Relaxed structures: Fm-3m TaC(100) on Pm-3m RuAl(100)

8 cells of TaC(100) on 9 of RuAl(100), with [010] along [010]; the film is strained by +0.3% and +0.3% in the plane and +0.2% along its normal. The learned potential PET-MAD placed the film on the substrate, for up to three pairs of terminations. DFT then relaxed up to 6 Å on each side of the interface, with the rest of the substrate held and the rest of the film rigid, and the same atoms of each slab alone.

The strained slab of Fm-3m TaC(100) alone (48 C and 48 Ta atoms), relaxed in r2SCAN+rVV10:
96
Lattice="8.9359 0 0 0 8.9359 0 0 0 25.6" pbc="T T F"
C 0.742 0.735 7.183
C 5.21 0.748 7.183
C 2.982 2.975 7.183
C 7.438 2.975 7.183
C 0.742 5.215 7.183
C 5.21 5.203 7.183
C 2.97 7.443 7.183
C 7.45 7.443 7.183
Ta 0.742 2.975 7.338
Ta 5.21 7.443 7.338
Ta 2.976 0.741 7.362
Ta 7.444 0.741 7.362
Ta 5.21 2.975 7.38
Ta 2.976 5.209 7.362
Ta 7.444 5.209 7.362
Ta 0.742 7.443 7.38
C 2.976 0.741 9.428
C 7.444 0.741 9.428
C 0.742 2.975 9.421
C 5.21 2.975 9.43
C 2.976 5.209 9.428
C 7.444 5.209 9.428
C 0.742 7.443 9.43
C 5.21 7.443 9.421
Ta 5.21 0.661 9.48
Ta 0.742 0.822 9.481
Ta 2.895 2.975 9.481
Ta 7.525 2.975 9.481
Ta 0.742 5.128 9.48
Ta 5.21 5.29 9.481
Ta 3.057 7.443 9.481
Ta 7.363 7.443 9.481
Ta 2.979 0.74 11.629
Ta 7.443 0.741 11.629
Ta 0.742 2.977 11.635
Ta 5.209 2.975 11.626
Ta 2.975 5.208 11.629
Ta 7.447 5.209 11.629
Ta 0.742 7.443 11.626
Ta 5.21 7.445 11.635
C 0.742 0.729 11.688
C 5.21 0.754 11.688
C 2.989 2.975 11.688
C 7.432 2.975 11.688
C 0.742 5.222 11.688
C 5.21 5.197 11.688
C 2.964 7.443 11.688
C 7.457 7.443 11.688
Ta 0.742 0.741 13.909
C 2.976 0.741 13.909
Ta 5.21 0.741 13.909
C 7.444 0.741 13.909
C 0.742 2.975 13.909
Ta 2.976 2.975 13.909
C 5.21 2.975 13.909
Ta 7.444 2.975 13.909
Ta 0.742 5.209 13.909
C 2.976 5.209 13.909
Ta 5.21 5.209 13.909
C 7.444 5.209 13.909
C 0.742 7.443 13.909
Ta 2.976 7.443 13.909
C 5.21 7.443 13.909
Ta 7.444 7.443 13.909
Ta 2.975 0.741 16.08
Ta 7.443 0.741 16.08
Ta 0.741 2.974 16.08
Ta 5.209 2.974 16.08
Ta 2.975 5.208 16.08
Ta 7.443 5.208 16.08
Ta 0.741 7.443 16.08
Ta 5.209 7.443 16.08
C 0.74 0.74 16.156
C 5.207 0.74 16.156
C 2.973 2.974 16.156
C 7.441 2.974 16.156
C 0.74 5.208 16.156
C 5.207 5.208 16.156
C 2.973 7.442 16.156
C 7.441 7.442 16.156
Ta 0.744 0.743 18.213
Ta 5.212 0.743 18.213
Ta 2.978 2.977 18.213
Ta 7.446 2.977 18.213
Ta 0.744 5.211 18.213
Ta 5.212 5.211 18.213
Ta 2.978 7.445 18.213
Ta 7.446 7.445 18.213
C 2.978 0.742 18.433
C 7.446 0.742 18.433
C 0.744 2.975 18.433
C 5.212 2.975 18.433
C 2.978 5.21 18.433
C 7.446 5.21 18.433
C 0.744 7.444 18.433
C 5.212 7.444 18.433
